Relaxed structures from a DFT study of pyrrole adsorbed on bare Cu(111)

They can include metastable forms and reference structures, such as a clean host or a free molecule. Learned potentials proposed many of the starting structures, and made any amorphous part.

A slab (C4Cu64H5N), relaxed in r2SCAN+rVV10 with the first 32 atoms held:
74
Lattice="10.07 0 0 -5.035 8.7209 0 0 0 27" pbc="T T F"
Cu 0 1.454 5
Cu 2.518 1.454 5
Cu 5.035 1.454 5
Cu 7.553 1.454 5
Cu -1.259 3.634 5
Cu 1.259 3.634 5
Cu 3.776 3.634 5
Cu 6.294 3.634 5
Cu -2.518 5.814 5
Cu 0 5.814 5
Cu 2.518 5.814 5
Cu 5.035 5.814 5
Cu -3.776 7.994 5
Cu -1.259 7.994 5
Cu 1.259 7.994 5
Cu 3.776 7.994 5
Cu 1.259 0.727 7.056
Cu 3.776 0.727 7.056
Cu 6.294 0.727 7.056
Cu 8.811 0.727 7.056
Cu 0 2.907 7.056
Cu 2.518 2.907 7.056
Cu 5.035 2.907 7.056
Cu 7.553 2.907 7.056
Cu -1.259 5.087 7.056
Cu 1.259 5.087 7.056
Cu 3.776 5.087 7.056
Cu 6.294 5.087 7.056
Cu -2.518 7.267 7.056
Cu 0 7.267 7.056
Cu 2.518 7.267 7.056
Cu 5.035 7.267 7.056
Cu 2.489 0.018 9.109
Cu 4.989 0.018 9.111
Cu 7.516 0.023 9.091
Cu 10.03 0.022 9.089
Cu 1.219 2.199 9.089
Cu 3.74 2.203 9.097
Cu 6.26 2.199 9.09
Cu 8.772 2.201 9.092
Cu -0.036 4.376 9.081
Cu 2.482 4.382 9.095
Cu 4.997 4.38 9.097
Cu 7.514 4.392 9.114
Cu -1.308 6.567 9.139
Cu 1.228 6.564 9.081
Cu 3.74 6.566 9.088
Cu 6.266 6.556 9.113
Cu -0.049 1.484 11.129
Cu 2.466 1.502 11.115
Cu 4.991 1.491 11.122
Cu 7.507 1.479 11.131
Cu -1.297 3.648 11.113
Cu 6.236 3.648 11.12
Cu 1.219 3.655 11.128
Cu 3.726 3.663 11.139
Cu -0.008 5.82 11.076
Cu 2.478 5.84 11.129
Cu 4.967 5.836 11.113
Cu -3.844 8.034 11.099
Cu 1.226 8.021 11.112
Cu 3.725 8.022 11.131
Cu -2.577 5.825 11.211
Cu -1.302 8.039 11.198
H 6.413 5.956 13.703
C -2.627 6.277 13.672
C -2.15 7.625 13.675
H -2.75 8.522 13.683
C -1.518 5.455 13.808
C -0.772 7.572 13.798
H -1.443 4.382 13.877
H 0.536 5.917 13.871
N -0.415 6.253 13.91
H -0.042 8.36 13.885

A slab (C4Cu64H5N), relaxed in r2SCAN+rVV10 with the first 32 atoms held:
74
Lattice="10.07 0 0 -5.035 8.7209 0 0 0 27" pbc="T T F"
Cu 0 1.454 5
Cu 2.518 1.454 5
Cu 5.035 1.454 5
Cu 7.553 1.454 5
Cu -1.259 3.634 5
Cu 1.259 3.634 5
Cu 3.776 3.634 5
Cu 6.294 3.634 5
Cu -2.518 5.814 5
Cu 0 5.814 5
Cu 2.518 5.814 5
Cu 5.035 5.814 5
Cu -3.776 7.994 5
Cu -1.259 7.994 5
Cu 1.259 7.994 5
Cu 3.776 7.994 5
Cu 1.259 0.727 7.056
Cu 3.776 0.727 7.056
Cu 6.294 0.727 7.056
Cu 8.811 0.727 7.056
Cu 0 2.907 7.056
Cu 2.518 2.907 7.056
Cu 5.035 2.907 7.056
Cu 7.553 2.907 7.056
Cu -1.259 5.087 7.056
Cu 1.259 5.087 7.056
Cu 3.776 5.087 7.056
Cu 6.294 5.087 7.056
Cu -2.518 7.267 7.056
Cu 0 7.267 7.056
Cu 2.518 7.267 7.056
Cu 5.035 7.267 7.056
Cu 2.48 0.024 9.09
Cu 5.008 0.015 9.113
Cu 7.505 0.018 9.11
Cu 10.034 0.022 9.09
Cu 1.224 2.201 9.091
Cu 3.736 2.2 9.087
Cu 6.255 2.203 9.094
Cu 8.777 2.2 9.091
Cu -0.038 4.375 9.083
Cu 2.481 4.395 9.111
Cu 4.999 4.379 9.094
Cu 7.514 4.381 9.097
Cu -1.301 6.565 9.082
Cu 1.231 6.569 9.14
Cu 3.731 6.556 9.107
Cu 6.257 6.565 9.089
Cu -0.045 1.483 11.131
Cu 2.47 1.481 11.128
Cu 4.981 1.496 11.12
Cu 7.508 1.5 11.111
Cu -1.312 3.656 11.129
Cu 1.204 3.65 11.111
Cu 3.737 3.651 11.121
Cu 6.247 3.662 11.137
Cu -2.573 5.839 11.129
Cu -0.085 5.82 11.077
Cu 5.007 5.834 11.112
Cu -3.821 8.021 11.13
Cu -1.322 8.02 11.111
Cu 3.749 8.033 11.098
Cu 2.484 5.829 11.201
Cu 1.206 8.039 11.21
H 7.053 0.143 13.705
C 2.567 6.683 13.684
H 3.646 6.684 13.696
C 1.711 7.83 13.679
C 1.757 5.568 13.809
C 0.412 7.366 13.811
H 2.005 4.522 13.89
H -0.346 5.4 13.877
N 0.462 6.004 13.914
H -0.522 7.9 13.88

A slab (C4Cu64H5N), relaxed in rev-vdW-DF2 with the first 32 atoms held:
74
Lattice="10.204 0 0 -5.102 8.8369 0 0 0 27.3591" pbc="T T F"
Cu 0 1.473 5.066
Cu 2.551 1.473 5.066
Cu 5.102 1.473 5.066
Cu 7.653 1.473 5.066
Cu -1.276 3.682 5.066
Cu 1.276 3.682 5.066
Cu 3.826 3.682 5.066
Cu 6.378 3.682 5.066
Cu -2.551 5.891 5.066
Cu 0 5.891 5.066
Cu 2.551 5.891 5.066
Cu 5.102 5.891 5.066
Cu -3.826 8.1 5.066
Cu -1.276 8.1 5.066
Cu 1.276 8.1 5.066
Cu 3.826 8.1 5.066
Cu 1.276 0.737 7.15
Cu 3.826 0.737 7.15
Cu 6.378 0.737 7.15
Cu 8.928 0.737 7.15
Cu 0 2.946 7.15
Cu 2.551 2.946 7.15
Cu 5.102 2.946 7.15
Cu 7.653 2.946 7.15
Cu -1.276 5.155 7.15
Cu 1.276 5.155 7.15
Cu 3.826 5.155 7.15
Cu 6.378 5.155 7.15
Cu -2.551 7.364 7.15
Cu 0 7.364 7.15
Cu 2.552 7.364 7.15
Cu 5.102 7.364 7.15
Cu 2.524 0.018 9.224
Cu 5.061 0.017 9.225
Cu 7.62 0.021 9.211
Cu 10.167 0.021 9.209
Cu 1.239 2.227 9.209
Cu 3.793 2.231 9.216
Cu 6.346 2.227 9.21
Cu 8.893 2.228 9.211
Cu -0.033 4.433 9.201
Cu 2.518 4.438 9.215
Cu 5.067 4.437 9.215
Cu 7.617 4.446 9.229
Cu 1.247 6.649 9.201
Cu 6.351 6.642 9.229
Cu -1.321 6.652 9.249
Cu 3.793 6.65 9.209
Cu -0.011 5.898 11.227
Cu -3.884 8.135 11.249
Cu -0.043 1.499 11.278
Cu 2.505 1.514 11.266
Cu 5.063 1.505 11.271
Cu 7.613 1.496 11.28
Cu -1.31 3.696 11.261
Cu 1.239 3.702 11.277
Cu 3.782 3.708 11.286
Cu 6.328 3.696 11.27
Cu -2.601 5.903 11.343
Cu 2.514 5.915 11.279
Cu 5.044 5.912 11.264
Cu -1.314 8.14 11.325
Cu 1.244 8.124 11.262
Cu 3.782 8.125 11.28
H 6.549 5.943 13.976
C -2.633 6.312 13.96
C -2.214 7.68 13.967
H -2.856 8.557 13.961
H -1.363 4.456 14.132
C -1.486 5.533 14.077
H 0.56 6.083 14.131
C -0.829 7.689 14.072
H -0.126 8.512 14.143
N -0.412 6.381 14.165

A slab (C4Cu64H5N), relaxed in vdW-DF2 with the first 32 atoms held:
74
Lattice="10.6168 0 0 -5.3084 9.1944 0 0 0 28.4661" pbc="T T F"
Cu 0 1.533 5.271
Cu 2.655 1.533 5.271
Cu 5.308 1.533 5.271
Cu 7.963 1.533 5.271
Cu -1.327 3.831 5.271
Cu 1.327 3.831 5.271
Cu 3.981 3.831 5.271
Cu 6.636 3.831 5.271
Cu -2.655 6.13 5.271
Cu 0 6.13 5.271
Cu 2.655 6.13 5.271
Cu 5.308 6.13 5.271
Cu -3.981 8.428 5.271
Cu -1.327 8.428 5.271
Cu 1.327 8.428 5.271
Cu 3.981 8.428 5.271
Cu 1.327 0.766 7.439
Cu 3.981 0.766 7.439
Cu 6.636 0.766 7.439
Cu 9.289 0.766 7.439
Cu 0 3.065 7.439
Cu 2.655 3.065 7.439
Cu 5.308 3.065 7.439
Cu 7.963 3.065 7.439
Cu -1.327 5.363 7.439
Cu 1.327 5.363 7.439
Cu 3.981 5.363 7.439
Cu 6.636 5.363 7.439
Cu -2.655 7.662 7.439
Cu 0 7.662 7.439
Cu 2.655 7.662 7.439
Cu 5.308 7.662 7.439
Cu 2.632 0.014 9.591
Cu 5.283 0.014 9.59
Cu 7.94 0.015 9.585
Cu 10.591 0.015 9.585
Cu 1.302 2.313 9.585
Cu 3.958 2.314 9.588
Cu 6.613 2.312 9.585
Cu 9.265 2.311 9.586
Cu -0.023 4.608 9.58
Cu 2.63 4.612 9.588
Cu 5.283 4.611 9.588
Cu 7.938 4.612 9.591
Cu -1.356 6.912 9.603
Cu 1.306 6.911 9.579
Cu 3.956 6.911 9.585
Cu 6.613 6.908 9.592
Cu -0.025 1.548 11.746
Cu 7.94 1.546 11.746
Cu 2.626 1.557 11.737
Cu 5.286 1.552 11.739
Cu -1.348 3.84 11.733
Cu 1.303 3.846 11.747
Cu 3.954 3.848 11.748
Cu 6.607 3.84 11.739
Cu -0.011 6.138 11.713
Cu 2.629 6.145 11.748
Cu 5.274 6.143 11.737
Cu -4.013 8.448 11.727
Cu 1.31 8.443 11.733
Cu 3.956 8.443 11.747
Cu -2.687 6.134 11.753
Cu -1.349 8.456 11.75
H -1.666 4.798 15.025
C -1.734 5.872 15.013
H 0.348 6.317 14.976
H 6.751 6.407 15.017
C -2.834 6.717 15.004
N -0.599 6.663 15.022
C -0.958 8 15.001
C -2.344 8.061 14.998
H -0.214 8.777 15.011
H -2.933 8.963 15.005
